Relaxed structures from a DFT study of interstitial H in amorphous In-Ga-Zn oxide (In:Ga:Zn = 2:2:1)

They can include metastable forms and reference structures, such as a clean host or a free molecule. Learned potentials proposed many of the starting structures, and made any amorphous part.

A periodic cell (Ga28HIn28O98Zn14, charge +1), relaxed in r2SCAN:
169
Lattice="13.0712 0 0 0 13.0712 0 0 0 13.0712" pbc="T T T"
O 12.7 6.254 0.035
O 1.239 3.874 0.186
O 7.322 12.642 0.175
Ga 1.439 5.769 0.35
Ga 7.357 5.429 0.45
O 7.734 7.233 0.421
Ga 11.087 10.404 0.446
O 8.768 4.202 0.551
In 10.805 5.15 0.562
O 3.342 5.42 0.618
O 1.36 12.226 0.669
O 7.167 10.065 0.854
In 10.955 1.036 0.956
In 6.057 8.359 1.135
O 12.426 9.29 1.072
Ga 0.985 10.326 1.115
O 10.225 11.925 1.066
O 6.53 1.985 1.241
O 11.479 3.269 1.18
O 4.389 9.931 1.22
O 4.315 0.007 1.378
O 3.869 2.979 1.364
In 5.783 11.57 1.368
Ga 4.898 1.647 2.009
Zn 4.583 4.771 1.967
O 6.51 5.085 2.055
In 12.592 7.554 2.134
O 1.095 6.215 2.207
O 10.835 6.469 2.23
In 8.146 2.911 2.282
O 9.451 1.308 2.42
Ga 0.733 12.926 2.412
O 12.36 1.022 2.633
O 1.996 9.69 2.577
O 13.039 11.302 2.643
In 8.812 12.343 2.562
In 12.69 3.123 2.745
O 5.006 7.92 2.863
Ga 3.839 9.444 3.003
O 6.871 12.13 3.11
O 3.733 5.186 3.598
Ga 1.931 5.36 3.59
O 1.926 0.433 3.68
O 1.36 3.589 3.702
O 9.277 4.447 3.702
O 4.47 1.552 3.799
Ga 9.971 6.201 3.797
Ga 0.762 10.188 3.899
O 4.592 11.056 3.947
O 7.008 3.069 4.041
O 12.738 8.71 4.033
Zn 3.744 12.782 4.031
In 7.11 5.17 4.093
Zn 2.717 2.285 4.165
O 8.348 6.944 4.233
O 10.079 12.122 4.198
Zn 11.02 0.71 4.283
O 11.859 3.637 4.573
In 4.12 6.937 4.715
O 3.33 8.83 4.723
Ga 6.295 11.467 4.868
Zn 6.027 1.807 5.085
Ga 10.099 3.526 5.134
O 1.855 6.325 5.127
O 11.075 6.771 5.15
O 7.737 10.341 5.231
O 9.781 1.777 5.447
O 5.713 5.716 5.427
O 1.284 11.053 5.378
O 12.559 0.895 5.551
Ga 11.779 8.457 5.555
Zn 0.337 3.337 5.701
O 6.287 0.029 5.798
In 8.487 8.318 5.798
O 10.276 9.436 5.916
In 1.34 0.026 6.018
In 3.314 10.468 5.975
In 9.393 11.362 5.964
O 1.973 2.264 6.082
O 3.395 12.665 6.094
H 12.147 1.242 6.373
O 6.577 8.098 6.518
O 9.892 4.544 6.65
O 4.942 2.44 6.673
O 5.355 10.786 6.715
O 3.98 6.961 7.026
O 0.029 4.732 7.098
In 1.953 5.89 7.078
In 11.293 6.057 7.125
Ga 5.792 6.543 7.089
O 12.453 7.892 7.24
Ga 3.252 2.659 7.405
In 9.507 1.543 7.514
In 4.99 12.914 7.536
Ga 6.295 9.534 7.642
O 9.361 12.526 7.639
Zn 6.086 3.569 7.662
O 9.201 7.147 7.745
O 2.485 9.82 7.728
O 11.641 1.911 7.881
O 7.941 2.884 7.878
O 2.746 4.261 8.149
O 0.989 12.945 8.147
O 6.615 5.376 8.168
O 8.039 9.907 8.183
In 8.704 4.995 8.365
In 3.447 8.303 8.681
O 3.482 1.517 8.833
In 12.443 3.697 8.828
Ga 12.591 0.664 8.887
O 1.973 6.844 8.922
Ga 12.444 8.781 8.877
Ga 9.033 8.528 9.023
O 5.471 8.571 9.001
Zn 8.11 11.717 9.042
O 11.027 5.288 9.092
O 6.554 13.008 9.109
O 4.042 11.894 9.201
O 0.023 10.407 9.33
In 2.001 11.137 9.283
O 10.687 9.195 9.395
Zn 7.272 1.73 9.484
O 5.751 3.136 9.593
O 9.357 1.641 9.723
Zn 2.01 1.072 9.931
O 0.299 2.067 9.935
In 2.34 5.161 10.087
Zn 11.338 10.805 10.338
O 11.781 12.865 10.273
O 8.329 4.656 10.389
Zn 4.302 2.25 10.522
O 0.379 4.641 10.456
O 12.903 7.849 10.46
O 2.785 9.264 10.507
Ga 5.318 12.065 10.538
O 8.125 8.209 10.636
Zn 6.244 8.837 10.749
O 9.346 11.718 10.659
Ga 10.063 0.329 10.789
Ga 6.594 4.173 10.822
O 6.668 10.781 10.773
In 11.897 6.077 10.99
O 1.648 12.5 10.976
O 3.725 4.183 11.255
Ga 1.414 8.27 11.305
In 9.334 3.168 11.499
O 5.18 0.675 11.552
O 7.315 2.479 11.565
O 11.216 4.004 11.68
O 2.177 6.631 11.788
O 2.686 1.827 11.899
In 13.018 2.943 11.935
O 4.249 11.325 12.027
Ga 0.099 12.563 11.979
O 10.171 6.503 12.12
O 6.081 5.265 12.185
Ga 9.001 7.857 12.24
O 4.971 8.185 12.225
O 12.158 11.068 12.163
O 9.809 1.276 12.331
Zn 4.298 6.265 12.254
In 8.166 10.973 12.284
Ga 3.676 9.623 12.421
Ga 6.656 1.155 12.643
O 9.694 9.518 12.684
In 3.16 12.993 12.659
O 12.68 1.059 12.767
Ga 3.032 3.47 12.882
O 1.85 9.314 12.853

A periodic cell (Ga28HIn28O98Zn14, charge +1), relaxed in HSE06:
169
Lattice="13.0712 0 0 0 13.0712 0 0 0 13.0712" pbc="T T T"
O 12.693 6.241 0.037
O 1.252 3.873 0.128
O 7.345 12.635 0.184
Ga 1.435 5.762 0.338
O 7.726 7.24 0.42
Ga 11.088 10.417 0.443
Ga 7.361 5.436 0.462
O 8.767 4.212 0.585
In 10.806 5.141 0.571
O 3.334 5.42 0.603
O 1.356 12.232 0.669
O 7.154 10.069 0.84
In 10.963 1.054 0.956
In 6.057 8.372 1.128
O 12.426 9.298 1.074
Ga 0.992 10.323 1.121
O 10.252 11.94 1.079
O 11.489 3.28 1.216
O 4.394 9.956 1.218
O 4.334 0.011 1.336
O 6.531 1.967 1.251
O 3.886 2.989 1.33
In 5.793 11.576 1.367
Ga 4.882 1.647 1.991
Zn 4.572 4.778 1.957
O 6.499 5.11 2.057
In 12.583 7.555 2.112
O 1.091 6.234 2.192
O 10.85 6.455 2.243
In 8.138 2.902 2.281
O 9.442 1.314 2.393
Ga 0.728 12.918 2.422
In 8.811 12.358 2.53
O 12.358 1.015 2.637
O 2.007 9.687 2.576
O 13.06 11.289 2.646
In 12.67 3.102 2.786
O 5.017 7.951 2.85
Ga 3.851 9.462 2.999
O 6.888 12.11 3.099
O 3.72 5.23 3.575
Ga 1.923 5.385 3.578
O 1.915 0.423 3.687
O 1.348 3.615 3.693
O 9.293 4.454 3.742
O 4.44 1.559 3.774
Ga 9.984 6.201 3.81
Ga 0.769 10.168 3.898
O 7.013 3.086 4.027
O 12.731 8.703 4.027
O 4.593 11.067 3.956
In 7.124 5.179 4.072
Zn 3.74 12.793 4.08
Zn 2.672 2.269 4.167
O 8.365 6.952 4.229
O 10.04 12.12 4.176
Zn 11.002 0.691 4.305
O 11.868 3.556 4.621
In 4.126 6.95 4.694
O 3.348 8.832 4.717
Ga 6.294 11.483 4.853
Zn 5.976 1.846 5.078
O 1.854 6.307 5.138
Ga 10.1 3.527 5.169
O 11.084 6.755 5.167
O 7.721 10.361 5.264
O 5.736 5.774 5.379
O 1.299 11.028 5.374
O 9.773 1.78 5.463
Ga 11.772 8.447 5.547
O 12.485 0.671 5.621
Zn 0.372 3.43 5.725
O 6.207 0.042 5.783
In 8.475 8.333 5.774
O 10.261 9.428 5.879
In 9.405 11.359 5.941
In 3.31 10.448 5.98
In 1.321 13.059 6.049
O 1.929 2.251 6.083
O 3.37 12.647 6.119
H 12.14 1.173 6.383
O 6.606 8.098 6.543
O 4.9 2.594 6.597
O 9.908 4.545 6.682
O 5.341 10.767 6.736
O 3.994 6.961 7.018
O 0.024 4.78 7.119
In 1.977 5.902 7.083
Ga 5.8 6.54 7.063
In 11.271 6.085 7.159
O 12.426 7.913 7.245
Ga 3.239 2.672 7.38
In 9.516 1.536 7.519
In 4.98 12.839 7.545
O 9.357 12.525 7.602
Zn 6.093 3.563 7.678
Ga 6.303 9.528 7.655
O 2.509 9.825 7.744
O 9.216 7.145 7.763
O 11.642 1.932 7.89
O 7.947 2.867 7.874
O 2.696 4.25 8.148
O 6.631 5.38 8.137
O 8.035 9.902 8.209
O 0.995 12.959 8.18
In 8.697 4.99 8.364
In 3.457 8.302 8.682
O 3.506 1.521 8.792
In 12.445 3.714 8.818
Ga 12.585 0.684 8.895
O 2.007 6.84 8.92
Ga 12.437 8.783 8.886
Ga 9.041 8.529 9.032
O 5.465 8.57 9.006
Zn 8.132 11.724 9.022
O 11.036 5.29 9.11
O 6.55 12.984 9.088
O 4.028 11.901 9.223
O 0.039 10.397 9.333
In 2.008 11.111 9.314
O 10.689 9.213 9.399
Zn 7.272 1.71 9.475
O 5.771 3.126 9.609
O 9.346 1.623 9.724
Zn 2.014 1.04 9.863
O 0.31 2.082 9.928
In 2.316 5.159 10.086
Zn 11.36 10.825 10.33
O 11.764 12.872 10.254
O 0.362 4.646 10.449
O 8.338 4.63 10.376
Zn 4.309 2.231 10.502
O 12.905 7.836 10.454
O 2.778 9.255 10.504
Ga 5.321 12.052 10.545
O 8.14 8.206 10.647
O 9.327 11.728 10.667
Ga 10.062 0.324 10.796
Ga 6.615 4.151 10.844
Zn 6.249 8.82 10.751
O 6.65 10.765 10.8
In 11.892 6.074 11.003
O 1.647 12.508 10.98
O 3.726 4.22 11.235
Ga 1.413 8.266 11.303
O 5.223 0.655 11.539
In 9.345 3.156 11.484
O 7.335 2.476 11.59
O 11.212 3.998 11.704
O 2.159 6.63 11.785
O 2.75 1.825 11.869
In 13.015 2.944 11.914
O 4.22 11.324 12.012
Ga 0.123 12.567 12.015
O 10.178 6.507 12.141
O 6.102 5.26 12.186
Zn 4.299 6.247 12.239
O 4.961 8.183 12.239
O 12.157 11.089 12.165
O 9.837 1.288 12.325
Ga 9.008 7.861 12.254
In 8.154 10.966 12.274
Ga 3.675 9.624 12.432
In 3.167 12.997 12.641
Ga 6.668 1.145 12.652
O 9.686 9.528 12.704
O 12.682 1.074 12.761
O 1.849 9.323 12.846
Ga 3.045 3.478 12.852

A periodic cell (Ga28HIn28O98Zn14, charge -1), relaxed in r2SCAN:
169
Lattice="13.0712 0 0 0 13.0712 0 0 0 13.0712" pbc="T T T"
O 12.75 6.316 0.038
O 1.277 3.938 0.181
O 7.362 12.642 0.213
O 8.806 4.245 0.436
Ga 7.317 5.386 0.387
Ga 1.518 5.813 0.352
O 7.737 7.202 0.408
Ga 11.085 10.486 0.409
O 1.437 11.967 0.38
In 10.794 5.172 0.523
O 3.425 5.48 0.656
O 7.111 10.064 0.677
In 10.933 1.08 0.938
In 6.067 8.361 1.034
O 10.216 11.998 1.045
O 11.648 3.334 1.064
O 12.425 9.37 1.053
Ga 1.036 10.324 1.093
O 4.337 9.887 1.181
In 5.719 11.53 1.245
O 6.511 1.905 1.283
O 3.926 3.05 1.415
O 4.277 13.044 1.379
Ga 4.846 1.617 1.988
O 6.626 4.858 2.01
In 12.601 7.569 2.018
Zn 4.665 4.818 2.068
O 1.177 6.329 2.19
O 10.834 6.478 2.216
O 9.292 1.463 2.269
In 7.981 3.095 2.309
In 8.639 12.529 2.366
O 1.986 9.587 2.551
O 0.036 11.314 2.643
O 12.158 1.139 2.684
In 12.851 3.133 2.659
O 5.234 8.115 2.899
Ga 3.821 9.426 2.978
O 6.785 11.975 3.032
O 1.615 3.618 3.358
Ga 0.243 12.94 3.366
Ga 2.036 5.449 3.549
O 3.826 5.514 3.671
O 1.92 0.496 3.762
O 4.475 1.515 3.794
O 9.373 4.407 3.762
Ga 10.021 6.182 3.807
Ga 0.776 10.117 3.865
O 4.484 11.017 3.94
O 12.725 8.675 3.988
Zn 3.669 12.756 4.015
O 9.771 12.188 4.09
Zn 2.709 2.282 4.185
O 7.051 3.052 4.247
Zn 10.879 0.657 4.375
O 8.41 6.838 4.405
O 12.083 3.634 4.535
H 5.876 5.803 4.728
In 4.692 7.146 4.743
O 3.351 8.7 4.708
Ga 6.24 11.38 4.785
In 7.428 4.981 4.855
O 12.581 0.052 5.086
Zn 6.029 1.677 5.051
Ga 10.352 3.501 5.11
O 1.338 5.659 5.212
O 11.128 6.766 5.156
O 7.611 10.195 5.323
O 1.366 10.989 5.306
O 9.84 1.821 5.469
Ga 11.761 8.479 5.514
Zn 0.56 3.795 5.687
O 6.352 12.996 5.729
O 10.249 9.449 5.843
In 8.512 8.235 5.925
In 3.293 10.419 5.936
In 9.28 11.341 5.869
In 1.322 0.05 6.061
O 1.943 2.342 6.085
O 3.38 12.657 6.107
O 10.004 4.598 6.545
O 6.494 7.899 6.525
O 5.312 10.758 6.597
O 4.91 2.185 6.724
O 4.104 6.796 6.837
O 6.915 5.143 7.02
In 2.133 5.911 7.041
In 11.446 6.061 7.123
O 12.453 7.965 7.209
O 0.088 4.799 7.329
Ga 6.345 9.546 7.444
In 9.633 1.482 7.528
Ga 3.224 2.606 7.456
Zn 6.2 3.339 7.521
In 5.021 12.923 7.466
O 9.309 12.487 7.561
Ga 5.782 6.531 7.661
O 2.495 9.805 7.726
O 8.056 2.827 7.806
O 9.156 7.161 7.772
O 11.702 1.978 7.866
O 2.865 4.273 8.124
O 8.057 9.878 8.112
O 1 12.961 8.107
In 8.802 4.911 8.238
In 3.49 8.355 8.746
Ga 12.646 0.728 8.859
In 12.394 3.699 8.927
O 2.107 6.848 8.883
O 5.473 8.78 8.882
Ga 12.464 8.822 8.858
O 3.424 1.598 8.974
Ga 9.048 8.55 9.042
Zn 8.083 11.738 9.007
O 6.551 0.009 9.056
O 10.989 5.333 9.073
O 4.072 11.912 9.135
In 2.001 11.244 9.204
O 0.054 10.435 9.284
O 5.531 6.146 9.417
O 10.703 9.226 9.386
Zn 7.326 1.801 9.539
O 5.853 3.268 9.458
O 9.412 1.713 9.688
O 0.259 2.097 10.019
In 2.4 5.122 10.056
O 11.712 12.874 10.094
Zn 2.023 1.286 10.196
O 8.239 4.766 10.218
Zn 11.355 10.902 10.235
Ga 6.371 4.807 10.37
O 12.957 7.838 10.397
Zn 4.503 2.324 10.493
O 0.407 4.682 10.492
O 2.787 9.301 10.525
Ga 5.33 12.111 10.478
O 8.129 8.271 10.647
O 9.316 11.809 10.619
Zn 6.234 8.862 10.662
O 6.695 10.832 10.671
Ga 10.104 0.406 10.768
O 1.641 12.556 10.876
In 11.915 6.101 10.97
O 3.72 4.068 11.259
Ga 1.446 8.231 11.292
O 5.176 0.69 11.547
O 7.331 2.366 11.489
In 9.208 3.265 11.462
O 11.161 4.056 11.601
O 2.249 6.59 11.734
O 4.329 11.309 12.018
O 2.619 1.785 12.083
In 12.94 2.971 12.051
O 6.063 5.296 12.124
O 10.216 6.587 12.111
O 12.075 11.134 12.073
Ga 0.216 12.501 12.084
Zn 4.328 6.285 12.219
O 4.992 8.221 12.157
In 8.177 11.004 12.201
O 9.871 1.383 12.282
Ga 8.996 7.895 12.257
Ga 3.655 9.615 12.381
Ga 6.692 1.163 12.646
O 9.681 9.555 12.705
In 3.155 12.933 12.65
O 12.675 1.023 12.756
Ga 3.055 3.448 12.926
O 1.874 9.144 12.888

A periodic cell (Ga28HIn28O98Zn14, charge -1), relaxed in HSE06:
169
Lattice="13.0712 0 0 0 13.0712 0 0 0 13.0712" pbc="T T T"
O 12.746 6.321 0.041
O 1.27 3.936 0.13
O 7.368 12.633 0.214
Ga 1.506 5.802 0.343
O 8.808 4.26 0.429
Ga 7.316 5.39 0.367
O 7.72 7.207 0.405
Ga 11.079 10.495 0.421
O 1.443 11.962 0.381
In 10.79 5.181 0.528
O 3.407 5.471 0.643
O 7.093 10.06 0.664
In 10.932 1.078 0.948
In 6.052 8.37 1.013
O 11.649 3.35 1.079
O 12.419 9.377 1.071
Ga 1.035 10.326 1.108
O 10.243 12.01 1.09
O 4.338 9.934 1.175
O 6.495 1.894 1.274
In 5.748 11.537 1.276
O 3.916 3.042 1.391
O 4.301 13.039 1.352
Ga 4.829 1.614 1.97
Zn 4.654 4.803 2.046
O 6.617 4.835 1.972
In 12.6 7.569 2.014
O 9.272 1.47 2.242
O 1.166 6.322 2.187
O 10.853 6.465 2.232
In 7.953 3.084 2.29
In 8.672 12.534 2.396
O 1.99 9.588 2.557
O 12.148 1.131 2.698
In 12.805 3.122 2.692
O 0.056 11.312 2.656
O 5.181 8.097 2.84
Ga 3.825 9.447 2.967
O 6.83 11.954 3.035
O 1.584 3.597 3.331
Ga 0.245 12.938 3.372
Ga 2.013 5.416 3.536
O 3.804 5.473 3.655
O 1.921 0.478 3.769
O 4.461 1.518 3.774
O 9.376 4.417 3.796
Ga 10.045 6.182 3.829
Ga 0.785 10.11 3.874
O 4.512 11.023 3.931
O 12.721 8.681 3.996
Zn 3.679 12.756 4.045
O 9.781 12.199 4.121
Zn 2.682 2.269 4.176
O 7.04 3.067 4.226
Zn 10.899 0.651 4.433
O 8.449 6.847 4.428
H 5.982 5.95 4.545
O 12.078 3.614 4.563
In 4.642 7.116 4.677
O 3.376 8.719 4.704
In 7.424 4.991 4.818
Ga 6.256 11.374 4.787
Zn 6.002 1.692 5.039
O 12.605 0.04 5.096
Ga 10.347 3.51 5.14
O 1.365 5.623 5.219
O 11.168 6.746 5.168
O 7.628 10.2 5.325
O 1.39 10.978 5.309
O 9.852 1.829 5.496
Ga 11.757 8.47 5.52
Zn 0.561 3.78 5.71
O 6.325 12.999 5.706
O 10.243 9.434 5.847
In 8.501 8.236 5.941
In 3.307 10.409 5.945
In 9.292 11.322 5.874
In 1.332 0.027 6.07
O 1.951 2.329 6.088
O 3.382 12.643 6.116
O 10.05 4.601 6.583
O 6.51 7.914 6.563
O 5.323 10.749 6.599
O 4.913 2.183 6.737
O 4.145 6.703 6.739
O 6.927 5.12 6.948
In 2.197 5.876 7.024
In 11.494 6.052 7.131
O 12.437 7.973 7.221
O 0.108 4.787 7.346
In 9.627 1.481 7.543
Ga 3.226 2.593 7.463
Zn 6.218 3.328 7.529
Ga 6.33 9.54 7.481
O 9.31 12.49 7.541
In 5.037 12.901 7.452
Ga 5.795 6.498 7.596
O 2.508 9.826 7.738
O 8.075 2.84 7.809
O 9.129 7.167 7.791
O 11.686 1.99 7.896
O 2.864 4.256 8.135
O 8.04 9.882 8.139
O 0.978 12.966 8.103
In 8.808 4.928 8.222
O 2.169 6.831 8.846
In 3.464 8.393 8.794
Ga 12.638 0.739 8.871
In 12.385 3.708 8.933
O 5.426 8.818 8.911
Ga 12.451 8.823 8.868
O 6.549 0.003 9.035
O 3.395 1.615 8.993
Zn 8.092 11.75 9.002
O 11.01 5.355 9.077
Ga 9.04 8.554 9.055
O 4.059 11.934 9.118
In 1.986 11.27 9.201
O 0.057 10.429 9.282
O 5.611 6.153 9.357
O 10.696 9.23 9.396
O 5.865 3.268 9.469
Zn 7.324 1.796 9.553
O 9.395 1.695 9.692
O 0.234 2.107 10.039
In 2.365 5.119 10.051
O 11.689 12.873 10.078
Zn 2.001 1.298 10.219
O 8.262 4.747 10.196
Zn 11.37 10.908 10.239
Ga 6.398 4.82 10.345
O 12.962 7.827 10.392
Zn 4.496 2.331 10.489
O 0.386 4.692 10.484
O 2.748 9.305 10.545
Ga 5.314 12.111 10.466
O 9.295 11.817 10.636
O 8.133 8.287 10.668
Zn 6.231 8.866 10.67
O 6.673 10.838 10.686
Ga 10.096 0.402 10.773
O 1.613 12.562 10.875
In 11.905 6.106 10.974
O 3.698 4.088 11.247
Ga 1.427 8.232 11.32
O 5.199 0.68 11.528
O 7.355 2.348 11.505
In 9.209 3.261 11.465
O 11.149 4.071 11.616
O 2.231 6.59 11.727
O 4.28 11.31 11.972
O 2.668 1.77 12.076
In 12.9 2.973 12.064
O 6.074 5.313 12.091
O 10.226 6.611 12.132
O 12.064 11.152 12.089
Ga 0.217 12.505 12.107
Zn 4.315 6.267 12.209
O 4.967 8.222 12.167
In 8.152 11.002 12.194
O 9.923 1.403 12.273
Ga 8.996 7.909 12.277
Ga 3.642 9.626 12.391
Ga 6.687 1.146 12.644
O 9.664 9.574 12.733
In 3.157 12.921 12.652
O 12.684 1.03 12.78
Ga 3.044 3.447 12.907
O 1.867 9.146 12.904

A periodic cell (Ga28HIn28O98Zn14, charge -1), relaxed in r2SCAN:
169
Lattice="13.0712 0 0 0 13.0712 0 0 0 13.0712" pbc="T T T"
O 12.692 6.269 0.124
O 7.261 12.667 0.094
O 1.228 3.929 0.265
Ga 1.497 5.813 0.355
O 7.765 7.239 0.384
Ga 11.108 10.397 0.354
O 1.401 12.024 0.444
Ga 7.361 5.435 0.458
O 3.44 5.496 0.471
O 8.768 4.206 0.568
In 10.838 5.114 0.585
In 10.963 1.01 0.935
O 7.24 10.147 0.889
O 10.192 11.879 1.006
In 6.146 8.421 1.114
O 12.464 9.367 1.072
O 6.504 2.005 1.224
Ga 1.056 10.371 1.183
O 11.375 3.252 1.3
O 4.423 9.945 1.255
In 5.756 11.617 1.292
O 4.303 0.056 1.371
O 3.917 3.077 1.397
Zn 4.585 4.899 1.911
Ga 4.877 1.686 2.027
In 12.618 7.565 2.045
O 6.517 5.184 2.081
In 8.172 2.871 2.237
O 1.238 6.373 2.183
O 10.848 6.5 2.229
O 9.373 1.231 2.324
In 8.754 12.287 2.487
O 2.058 9.629 2.599
O 12.212 1.066 2.677
In 12.779 3.096 2.701
O 0.069 11.259 2.747
O 5.253 8.102 2.949
Ga 3.891 9.473 3.036
O 6.809 12.126 3.085
O 1.554 3.595 3.352
Ga 0.262 12.898 3.443
Ga 2.009 5.405 3.531
O 3.805 5.479 3.579
O 9.348 4.457 3.745
O 1.944 0.453 3.833
O 4.459 1.554 3.814
Ga 10.002 6.226 3.797
O 7.016 3.042 3.974
O 12.791 8.628 4.042
Ga 0.862 10.069 3.955
O 4.552 11.046 4.039
In 7.212 5.115 4.095
Zn 3.728 12.789 4.107
Zn 2.674 2.279 4.181
O 8.362 6.957 4.207
O 9.955 12.131 4.158
Zn 10.901 0.725 4.397
O 12.008 3.612 4.581
In 4.545 7.072 4.697
O 3.35 8.73 4.736
Ga 6.296 11.487 4.86
Zn 6.021 1.823 5.072
O 12.598 0.095 5.154
Ga 10.258 3.576 5.158
O 1.366 5.643 5.203
O 11.05 6.772 5.192
O 7.713 10.328 5.232
O 9.762 1.861 5.438
O 1.411 10.963 5.404
O 5.869 5.652 5.504
Ga 11.775 8.453 5.539
Zn 0.512 3.804 5.685
O 6.282 0.047 5.796
In 8.486 8.304 5.792
O 10.27 9.441 5.862
In 9.38 11.359 5.946
In 3.367 10.413 6.018
In 1.353 0.047 6.111
O 1.925 2.377 6.079
O 3.404 12.668 6.175
O 6.524 8.092 6.451
O 4.951 2.528 6.629
O 9.971 4.557 6.683
O 5.385 10.811 6.73
O 4.005 6.94 6.984
In 2.005 5.968 7.081
In 11.334 6.09 7.19
Ga 5.82 6.535 7.176
O 12.465 7.925 7.224
O 0.02 4.835 7.297
Ga 3.258 2.736 7.366
In 9.558 1.58 7.509
Ga 6.315 9.537 7.612
O 9.307 12.56 7.591
In 4.995 12.931 7.561
Zn 6.119 3.598 7.654
O 9.194 7.172 7.719
O 7.971 2.918 7.847
O 2.649 9.735 7.804
O 11.626 2.008 7.865
O 2.842 4.341 8.141
O 8.058 9.915 8.145
O 6.668 5.395 8.246
O 0.999 12.972 8.163
In 8.762 4.99 8.391
Ga 12.555 0.715 8.793
O 3.5 1.538 8.767
In 3.519 8.183 8.837
In 12.428 3.71 8.9
O 1.87 6.913 8.888
Ga 12.484 8.755 8.887
O 5.552 8.54 8.969
Ga 9.061 8.551 9
Zn 8.101 11.74 9.019
O 6.551 13.034 9.125
O 11.002 5.33 9.166
O 4.059 11.913 9.233
O 10.712 9.245 9.314
O 0.09 10.378 9.271
In 2.062 11.066 9.305
Zn 7.307 1.751 9.47
O 5.793 3.138 9.571
O 9.349 1.672 9.714
Zn 2.009 0.99 9.803
O 0.332 2.044 9.882
O 11.665 12.845 10.04
In 2.45 5.245 10.092
Zn 11.381 10.87 10.2
H 4.216 6.447 10.268
O 8.374 4.645 10.409
Zn 4.284 2.268 10.452
O 0.47 4.627 10.479
O 12.854 7.893 10.525
O 8.162 8.193 10.603
O 2.796 9.27 10.578
O 9.297 11.745 10.634
Ga 5.322 12.08 10.572
Zn 6.276 8.835 10.742
Ga 10.068 0.337 10.759
Ga 6.63 4.167 10.815
O 6.671 10.783 10.765
O 1.658 12.486 10.889
In 11.987 6.033 11.049
O 3.643 3.956 11.241
Ga 1.379 8.305 11.373
O 5.098 0.737 11.539
In 9.395 3.165 11.509
O 7.34 2.486 11.559
O 11.326 3.929 11.718
O 2.021 6.633 11.793
In 0.149 2.841 11.902
Zn 4.36 6.308 11.996
O 12.089 11.102 12.039
O 2.416 1.792 12.073
O 10.202 6.449 12.12
O 4.298 11.345 12.087
Ga 0.228 12.469 12.092
O 6.109 5.227 12.191
Ga 9.047 7.82 12.198
O 9.789 1.254 12.316
O 5.055 8.273 12.265
In 8.198 10.994 12.269
Ga 3.687 9.632 12.46
Ga 6.605 1.203 12.619
O 9.706 9.485 12.644
O 12.61 0.994 12.672
In 3.115 12.995 12.677
Ga 3.008 3.44 12.921
O 1.894 9.235 12.941
